Relaxed point defects in EuB2O4 (R-3)

Each is one defect in a periodic cell, named by the atoms that it adds and removes. Nearby atoms may have rearranged, and its site needn't be the most stable one. Unless it was free, the lattice is the bulk crystal's, which may come from another functional.

One B vacancy (B23Eu12O48, net moment 81 μB), relaxed in r2SCAN:
83
Lattice="-6.9906 -4.036 6.1089 0 8.072 6.1089 -6.9906 4.036 -6.1089" pbc="T T T"
B -6.299 3.012 -4.285
Eu -6.858 6.292 -3.459
O -6.01 3.911 -3.322
Eu -3.757 2.298 -3.028
O -6.619 1.33 -1.551
O -9.577 5.052 -1.635
B -8.005 1.102 -1.506
O -8.824 2.135 -1.494
O -4.833 5.946 -1.547
B -3.977 4.851 -1.334
B -9.108 6.312 -1.259
O -7.8 6.475 -1.089
O -4.451 3.647 -1.046
Eu -6.907 3.94 -0.676
Eu -7.021 8.482 0.292
Eu -10.55 2.151 0.38
Eu -3.438 2.068 0.58
O -12.606 2.73 0.965
O -10.814 4.954 1.106
O -8.756 3.791 1.169
B -1.665 -0.271 1.33
O -5.959 2.491 1.3
O -5.961 5.387 1.278
O -5.396 10.153 1.326
O -7.589 10.922 1.291
O -9.792 -0.274 1.35
B -8.468 -0.164 1.446
O -5.693 0.145 1.403
B -6.498 1.287 1.419
O -1.447 4.005 1.4
B -9.465 4.894 1.395
O -7.88 1.097 1.511
O -1.461 1.052 1.492
B -2.31 5 1.539
B -4.7 5.684 1.519
O -4.296 7.023 1.631
O -3.688 4.71 1.671
O -8.848 6.024 1.921
B -9.556 7.23 1.946
O -8.94 8.396 1.891
O -10.96 7.15 2.015
Eu -7.03 4.085 2.971
O -4.814 1.846 4.288
O -4.453 -0.487 4.447
B -3.952 0.741 4.394
O -1.53 7.987 4.424
B -8.009 -2.821 4.525
O -6.613 -2.687 4.466
O -9.942 3.387 4.528
B -9.054 2.312 4.636
B -11.331 3.232 4.642
B -0.727 6.85 4.596
O -6.185 7.057 4.555
B -5.692 8.367 4.608
O -8.791 -1.761 4.676
O -9.601 1.037 4.703
O -7.742 2.485 4.716
B -4.409 3.125 4.678
O -5.222 4.178 4.702
B -7.552 6.767 4.691
O -13.323 7.05 4.656
O -8.431 7.85 4.741
O -4.389 8.582 4.714
O -12.106 4.275 4.84
O -8.013 5.535 4.803
O -1.307 5.671 4.77
O -11.45 8.474 4.874
O -3.063 3.287 5.046
Eu -3.679 6.179 5.289
Eu -10.611 6.157 5.606
Eu -6.73 0.086 5.66
Eu -7.153 4.068 6.627
O -5.891 2.072 7.11
O -2.92 7.306 7.244
O -5.465 5.84 7.331
B -4.638 2.03 7.503
O -9.587 4.639 7.471
B -6.22 6.93 7.482
O -8.985 2.342 7.576
B -9.957 3.37 7.617
O -7.611 6.801 7.556
Eu -3.647 5.826 9.008
B -5.776 4.291 10.792
